Relaxed point defects in MoS2 (P63/mmc)

Each is one defect in a periodic cell, named by the atoms that it adds and removes. Nearby atoms may have rearranged, and its site needn't be the most stable one. Unless it was free, the lattice is the bulk crystal's, which may come from another functional.

Zn in place of one Mo atom (Mo37S76Zn, charge -2, atomic moments summing to 1.7 μB), relaxed in r2SCAN+rVV10:
114
Lattice="-11.1056 -8.2438 0 1.5865 -13.7396 0 -3.173 -5.4959 12.4342" pbc="T T T"
S -7.855 -21.116 1.545
S -9.524 -18.224 1.54
S -4.787 -15.601 1.549
S -1.627 -15.601 1.547
S -7.942 -15.525 1.539
S -3.215 -12.855 1.544
S -9.534 -12.803 1.547
S -6.357 -12.83 1.545
S -7.915 -10.1 1.546
S -4.746 -10.098 1.547
S -6.303 -7.364 1.54
S -3.162 -7.344 1.55
S -0.013 -7.291 1.543
S -4.784 -4.602 1.55
S -1.606 -4.572 1.55
S -6.393 -18.353 1.575
S -0.066 -12.86 1.562
S -11.121 -10.065 1.56
S -1.574 -10.099 1.566
Mo -6.28 -20.224 3.106
Zn -9.492 -20.125 3.122
Mo -4.786 -17.429 3.106
Mo -7.955 -17.316 3.106
Mo -6.356 -14.65 3.106
Mo -3.208 -14.682 3.106
Mo -0.051 -14.695 3.108
Mo -9.529 -14.625 3.106
Mo -1.65 -11.953 3.107
Mo -11.123 -11.9 3.106
Mo -7.93 -11.915 3.106
Mo -4.777 -11.927 3.106
Mo -9.49 -9.218 3.107
Mo -6.324 -9.185 3.106
Mo -3.168 -9.177 3.106
Mo -0.028 -9.091 3.106
Mo -4.746 -6.434 3.106
Mo -1.592 -6.397 3.106
Mo -3.205 -3.681 3.106
S -6.393 -18.353 4.638
S -1.574 -10.099 4.647
S -7.851 -21.119 4.673
S -3.197 -18.342 4.662
S -9.525 -18.219 4.678
S -4.788 -15.601 4.663
S -1.628 -15.603 4.665
S -11.119 -15.534 4.668
S -7.942 -15.525 4.672
S -3.216 -12.856 4.669
S -0.072 -12.864 4.66
S -9.534 -12.804 4.665
S -6.357 -12.83 4.666
S -11.121 -10.066 4.654
S -7.914 -10.101 4.666
S -4.746 -10.099 4.664
S -6.303 -7.364 4.672
S -3.162 -7.344 4.662
S -1.606 -4.573 4.662
S -11.105 -22.901 7.766
S -9.518 -20.152 7.762
S -6.343 -20.151 7.765
S -11.105 -17.403 7.764
S -7.93 -17.404 7.764
S -4.757 -17.405 7.769
S -1.585 -17.404 7.772
S -12.692 -14.654 7.771
S -9.519 -14.655 7.769
S -6.344 -14.656 7.769
S -3.17 -14.657 7.769
S -11.106 -11.908 7.77
S -7.933 -11.909 7.769
S -4.758 -11.908 7.768
S -1.585 -11.909 7.765
S -9.519 -9.161 7.765
S -6.345 -9.16 7.768
S -3.172 -9.16 7.767
S -4.758 -6.411 7.77
Mo -9.519 -23.816 9.325
Mo -11.105 -21.069 9.321
Mo -7.931 -21.069 9.321
Mo -12.691 -18.321 9.323
Mo -9.519 -18.32 9.32
Mo -6.345 -18.321 9.325
Mo -3.172 -18.321 9.329
Mo -11.106 -15.573 9.325
Mo -7.932 -15.574 9.323
Mo -4.758 -15.574 9.325
Mo -1.585 -15.572 9.328
Mo -12.691 -12.825 9.329
Mo -9.52 -12.824 9.326
Mo -6.345 -12.825 9.325
Mo -3.172 -12.826 9.324
Mo -7.933 -10.076 9.324
Mo -4.759 -10.077 9.324
Mo -6.345 -7.328 9.325
Mo -3.173 -7.329 9.325
S -11.104 -22.898 10.883
S -7.933 -22.899 10.88
S -12.69 -20.152 10.879
S -9.517 -20.152 10.877
S -6.345 -20.152 10.88
S -11.104 -17.405 10.879
S -7.933 -17.405 10.879
S -4.758 -17.404 10.885
S -1.585 -17.404 10.887
S -12.691 -14.657 10.885
S -9.518 -14.657 10.881
S -6.344 -14.657 10.881
S -3.171 -14.656 10.884
S -11.104 -11.907 10.885
S -7.931 -11.907 10.881
S -4.758 -11.908 10.88
S -6.345 -9.16 10.88
S -3.172 -9.161 10.881
S -4.759 -6.412 10.885

Zn in place of one Mo atom (Mo37S76Zn, atomic moments summing to 1.7 μB), loosely relaxed in r2SCAN+rVV10:
114
Lattice="-11.1056 -8.2438 0 1.5865 -13.7396 0 -3.173 -5.4959 12.4342" pbc="T T T"
S -9.537 -18.217 1.545
S -4.78 -15.596 1.546
S -1.625 -15.592 1.549
S -0.069 -12.861 1.542
S -9.531 -12.804 1.544
S -6.348 -12.831 1.547
S -3.204 -12.842 1.546
S -7.894 -10.113 1.542
S -4.738 -10.087 1.546
S -9.423 -7.397 1.536
S -6.303 -7.352 1.546
S -0.018 -7.277 1.546
S -4.779 -4.589 1.548
S -1.6 -4.563 1.549
S -6.389 -18.346 1.566
S -7.937 -15.532 1.551
S -11.114 -10.052 1.562
S -1.57 -10.088 1.567
S -3.166 -7.331 1.55
Mo -6.297 -20.215 3.103
Zn -9.493 -20.136 3.133
Mo -4.784 -17.423 3.107
Mo -7.963 -17.341 3.11
Mo -6.345 -14.655 3.106
Mo -3.203 -14.671 3.107
Mo -0.057 -14.677 3.106
Mo -9.529 -14.622 3.107
Mo -11.116 -11.892 3.105
Mo -7.93 -11.923 3.105
Mo -4.77 -11.915 3.106
Mo -1.642 -11.941 3.111
Mo -9.453 -9.203 3.104
Mo -6.319 -9.182 3.106
Mo -3.164 -9.165 3.109
Mo -0.009 -9.079 3.111
Mo -4.748 -6.416 3.107
Mo -1.598 -6.388 3.108
Mo -3.195 -3.672 3.107
S -6.387 -18.347 4.647
S -11.113 -10.052 4.647
S -7.841 -21.137 4.674
S -3.193 -18.329 4.666
S -9.535 -18.199 4.689
S -4.781 -15.595 4.667
S -1.625 -15.592 4.664
S -11.124 -15.516 4.671
S -7.935 -15.528 4.664
S -0.081 -12.864 4.685
S -9.531 -12.803 4.667
S -6.349 -12.83 4.664
S -3.209 -12.844 4.669
S -7.895 -10.113 4.667
S -4.741 -10.088 4.668
S -1.572 -10.087 4.654
S -6.306 -7.352 4.664
S -3.166 -7.331 4.666
S -1.599 -4.561 4.664
S -11.105 -22.9 7.769
S -9.517 -20.151 7.766
S -6.343 -20.151 7.768
S -11.105 -17.402 7.768
S -7.931 -17.402 7.768
S -4.758 -17.404 7.769
S -1.584 -17.403 7.772
S -12.691 -14.654 7.771
S -9.518 -14.656 7.77
S -6.344 -14.655 7.77
S -3.17 -14.655 7.77
S -11.105 -11.907 7.771
S -7.932 -11.907 7.771
S -4.758 -11.908 7.769
S -1.586 -11.907 7.768
S -9.518 -9.16 7.769
S -6.346 -9.159 7.769
S -3.171 -9.16 7.769
S -4.758 -6.411 7.77
Mo -9.519 -23.816 9.326
Mo -11.105 -21.068 9.322
Mo -7.932 -21.068 9.323
Mo -12.692 -18.32 9.325
Mo -9.518 -18.32 9.322
Mo -6.345 -18.32 9.324
Mo -3.172 -18.32 9.326
Mo -11.105 -15.572 9.325
Mo -7.931 -15.572 9.325
Mo -4.758 -15.572 9.324
Mo -1.585 -15.571 9.327
Mo -12.691 -12.824 9.328
Mo -9.519 -12.824 9.325
Mo -6.345 -12.824 9.325
Mo -3.172 -12.824 9.325
Mo -7.932 -10.076 9.326
Mo -4.759 -10.076 9.324
Mo -6.345 -7.328 9.325
Mo -3.173 -7.328 9.325
S -11.104 -22.897 10.882
S -7.933 -22.899 10.88
S -12.69 -20.152 10.88
S -9.518 -20.151 10.878
S -6.344 -20.15 10.88
S -11.104 -17.404 10.879
S -7.931 -17.404 10.88
S -4.758 -17.403 10.881
S -1.585 -17.403 10.884
S -12.691 -14.656 10.882
S -9.518 -14.655 10.88
S -6.343 -14.656 10.88
S -3.172 -14.655 10.882
S -11.103 -11.907 10.883
S -7.931 -11.907 10.881
S -4.758 -11.907 10.88
S -6.345 -9.159 10.88
S -3.173 -9.159 10.88
S -4.758 -6.412 10.882

Zn in place of one Mo atom (Mo37S76Zn, charge -1, atomic moments summing to 0.8 μB), relaxed in r2SCAN+rVV10:
114
Lattice="-11.1056 -8.2438 0 1.5865 -13.7396 0 -3.173 -5.4959 12.4342" pbc="T T T"
S -7.851 -21.123 1.547
S -9.529 -18.218 1.538
S -4.786 -15.604 1.547
S -1.629 -15.604 1.549
S -7.94 -15.535 1.545
S -3.22 -12.86 1.541
S -0.085 -12.868 1.548
S -9.531 -12.807 1.545
S -6.354 -12.835 1.546
S -7.902 -10.107 1.546
S -4.738 -10.097 1.547
S -6.302 -7.361 1.543
S -3.159 -7.344 1.549
S -0.012 -7.285 1.543
S -4.779 -4.603 1.548
S -1.6 -4.57 1.549
S -6.383 -18.347 1.566
S -11.114 -10.058 1.563
S -1.559 -10.102 1.569
Mo -6.286 -20.21 3.106
Zn -9.506 -20.132 3.126
Mo -4.779 -17.43 3.106
Mo -7.941 -17.341 3.107
Mo -6.354 -14.657 3.106
Mo -3.211 -14.684 3.106
Mo -0.057 -14.696 3.107
Mo -9.529 -14.626 3.106
Mo -1.655 -11.968 3.107
Mo -11.116 -11.898 3.106
Mo -7.931 -11.921 3.106
Mo -4.775 -11.927 3.106
Mo -9.468 -9.204 3.106
Mo -6.317 -9.187 3.106
Mo -3.16 -9.178 3.106
Mo -0.004 -9.085 3.107
Mo -4.743 -6.435 3.106
Mo -1.592 -6.397 3.106
Mo -3.199 -3.685 3.106
S -6.382 -18.346 4.646
S -1.56 -10.101 4.645
S -7.847 -21.125 4.671
S -3.192 -18.343 4.664
S -9.529 -18.211 4.684
S -4.786 -15.604 4.665
S -1.63 -15.605 4.663
S -11.118 -15.527 4.669
S -7.94 -15.534 4.667
S -3.221 -12.861 4.672
S -0.091 -12.873 4.674
S -9.531 -12.807 4.667
S -6.355 -12.835 4.666
S -11.114 -10.059 4.65
S -7.901 -10.108 4.666
S -4.738 -10.098 4.665
S -6.302 -7.361 4.669
S -3.159 -7.344 4.662
S -1.6 -4.57 4.662
S -11.106 -22.903 7.768
S -9.518 -20.154 7.763
S -6.343 -20.153 7.766
S -11.106 -17.404 7.766
S -7.93 -17.405 7.765
S -4.757 -17.407 7.769
S -1.585 -17.405 7.773
S -12.692 -14.656 7.771
S -9.519 -14.657 7.769
S -6.344 -14.658 7.769
S -3.17 -14.658 7.77
S -11.106 -11.909 7.771
S -7.933 -11.91 7.769
S -4.759 -11.91 7.769
S -1.586 -11.91 7.766
S -9.519 -9.162 7.767
S -6.346 -9.161 7.768
S -3.171 -9.162 7.768
S -4.758 -6.412 7.77
Mo -9.519 -23.817 9.325
Mo -11.105 -21.07 9.321
Mo -7.931 -21.07 9.321
Mo -12.691 -18.322 9.324
Mo -9.518 -18.321 9.319
Mo -6.344 -18.322 9.324
Mo -3.172 -18.322 9.328
Mo -11.105 -15.574 9.324
Mo -7.931 -15.575 9.324
Mo -4.758 -15.575 9.324
Mo -1.585 -15.573 9.328
Mo -12.691 -12.826 9.329
Mo -9.519 -12.826 9.325
Mo -6.345 -12.826 9.324
Mo -3.172 -12.826 9.324
Mo -7.933 -10.078 9.324
Mo -4.759 -10.078 9.324
Mo -6.345 -7.33 9.324
Mo -3.172 -7.33 9.324
S -11.104 -22.899 10.882
S -7.932 -22.9 10.879
S -12.69 -20.154 10.879
S -9.517 -20.153 10.876
S -6.345 -20.154 10.878
S -11.104 -17.407 10.878
S -7.933 -17.406 10.877
S -4.759 -17.406 10.882
S -1.585 -17.405 10.885
S -12.691 -14.659 10.882
S -9.518 -14.658 10.88
S -6.344 -14.659 10.88
S -3.172 -14.657 10.882
S -11.104 -11.909 10.884
S -7.931 -11.909 10.88
S -4.759 -11.91 10.879
S -6.346 -9.162 10.879
S -3.172 -9.162 10.88
S -4.759 -6.415 10.882

Zn in place of one Mo atom (Mo17S36Zn, atomic moments summing to 1.7 μB), relaxed in HSE06:
54
Lattice="9.5191 0 0 4.7595 8.2438 0 0 0 12.4342" pbc="T T T"
S 1.673 0.836 1.541
S 4.773 0.909 1.571
S 7.887 0.877 1.553
S 3.142 3.647 1.587
S 6.349 3.649 1.585
S 9.497 3.779 1.557
S 4.751 6.411 1.576
S 7.943 6.417 1.55
S 11.097 6.424 1.562
Mo 3.195 1.778 3.097
Mo 6.313 1.809 3.111
Zn 9.56 1.859 3.124
Mo 4.746 4.569 3.103
Mo 7.926 4.64 3.108
Mo 11.069 4.634 3.106
Mo 6.39 7.283 3.099
Mo 9.521 7.329 3.103
Mo 12.654 7.299 3.098
S 4.76 0.907 4.635
S 3.142 3.645 4.618
S 6.345 3.653 4.631
S 4.749 6.415 4.623
S 11.102 6.43 4.643
S 1.665 0.836 4.657
S 7.874 0.878 4.663
S 9.5 3.796 4.669
S 7.941 6.422 4.656
S 3.177 1.836 7.791
S 6.35 1.835 7.791
S 9.523 1.836 7.791
S 4.762 4.584 7.792
S 7.936 4.584 7.791
S 11.11 4.584 7.79
S 6.349 7.332 7.792
S 9.523 7.333 7.792
S 12.697 7.332 7.791
Mo 1.594 0.923 9.323
Mo 4.767 0.924 9.323
Mo 7.94 0.923 9.322
Mo 3.18 3.671 9.323
Mo 6.353 3.671 9.322
Mo 9.526 3.672 9.321
Mo 4.767 6.419 9.323
Mo 7.939 6.419 9.322
Mo 11.114 6.419 9.322
S 3.177 1.836 10.855
S 6.351 1.836 10.854
S 9.523 1.837 10.854
S 4.763 4.583 10.854
S 7.936 4.584 10.852
S 11.109 4.585 10.853
S 6.35 7.332 10.854
S 9.524 7.332 10.853
S 12.695 7.332 10.854

Zn in place of one Mo atom (Mo17S36Zn, charge -1, atomic moments summing to 0.8 μB), relaxed in HSE06:
54
Lattice="9.5191 0 0 4.7595 8.2438 0 0 0 12.4342" pbc="T T T"
S 9.496 3.786 1.548
S 7.945 6.424 1.538
S 1.665 0.837 1.551
S 4.758 0.901 1.557
S 7.881 0.885 1.566
S 3.141 3.644 1.588
S 6.355 3.648 1.591
S 4.753 6.411 1.583
S 11.093 6.423 1.558
Mo 3.208 1.78 3.102
Mo 6.294 1.792 3.104
Zn 9.558 1.872 3.117
Mo 4.748 4.565 3.103
Mo 11.088 4.638 3.103
Mo 7.917 4.665 3.104
Mo 6.392 7.271 3.102
Mo 9.512 7.325 3.103
Mo 12.65 7.29 3.103
S 4.757 0.9 4.649
S 7.875 0.881 4.648
S 3.141 3.643 4.617
S 6.354 3.648 4.616
S 4.754 6.411 4.623
S 11.093 6.422 4.648
S 1.666 0.835 4.656
S 9.496 3.791 4.664
S 7.944 6.425 4.668
S 3.178 1.837 7.791
S 6.352 1.836 7.79
S 9.525 1.837 7.789
S 4.763 4.584 7.791
S 7.937 4.584 7.791
S 11.11 4.585 7.79
S 6.35 7.333 7.792
S 9.525 7.334 7.792
S 12.697 7.334 7.79
Mo 1.595 0.924 9.323
Mo 4.768 0.926 9.323
Mo 7.942 0.924 9.323
Mo 3.18 3.671 9.323
Mo 6.354 3.671 9.323
Mo 9.527 3.672 9.323
Mo 4.767 6.42 9.323
Mo 7.94 6.419 9.323
Mo 11.116 6.42 9.323
S 3.178 1.836 10.856
S 6.353 1.836 10.857
S 9.524 1.837 10.856
S 4.764 4.583 10.855
S 7.937 4.584 10.854
S 11.11 4.585 10.855
S 6.351 7.333 10.855
S 9.526 7.333 10.854
S 12.697 7.334 10.856

Zn in place of one Mo atom (Mo17S36Zn, charge -2, atomic moments summing to 1.7 μB), relaxed in HSE06:
54
Lattice="9.5191 0 0 4.7595 8.2438 0 0 0 12.4342" pbc="T T T"
S 4.769 0.897 1.548
S 9.505 3.772 1.55
S 7.94 6.422 1.543
S 11.095 6.435 1.549
S 1.661 0.853 1.554
S 7.893 0.89 1.577
S 3.131 3.638 1.598
S 6.348 3.654 1.589
S 4.753 6.407 1.585
Mo 3.226 1.765 3.103
Mo 6.292 1.804 3.103
Zn 9.565 1.872 3.115
Mo 4.743 4.565 3.103
Mo 7.905 4.654 3.103
Mo 11.076 4.661 3.102
Mo 6.383 7.26 3.103
Mo 9.514 7.327 3.103
Mo 12.653 7.285 3.104
S 7.888 0.884 4.637
S 3.13 3.639 4.607
S 6.348 3.654 4.616
S 4.753 6.406 4.622
S 1.665 0.85 4.655
S 4.77 0.896 4.659
S 9.505 3.774 4.659
S 7.941 6.42 4.663
S 11.094 6.432 4.656
S 3.178 1.836 7.789
S 6.352 1.836 7.789
S 9.524 1.838 7.788
S 4.763 4.584 7.79
S 7.937 4.584 7.789
S 11.109 4.584 7.788
S 6.35 7.333 7.79
S 9.524 7.334 7.791
S 12.697 7.335 7.788
Mo 1.595 0.923 9.323
Mo 4.768 0.925 9.324
Mo 7.941 0.924 9.323
Mo 3.179 3.67 9.323
Mo 6.354 3.671 9.323
Mo 9.527 3.673 9.323
Mo 4.767 6.42 9.323
Mo 7.939 6.419 9.323
Mo 11.115 6.419 9.323
S 3.177 1.835 10.858
S 6.353 1.835 10.859
S 9.524 1.837 10.858
S 4.763 4.583 10.856
S 7.937 4.583 10.856
S 11.11 4.584 10.857
S 6.35 7.333 10.857
S 9.525 7.332 10.855
S 12.697 7.334 10.858
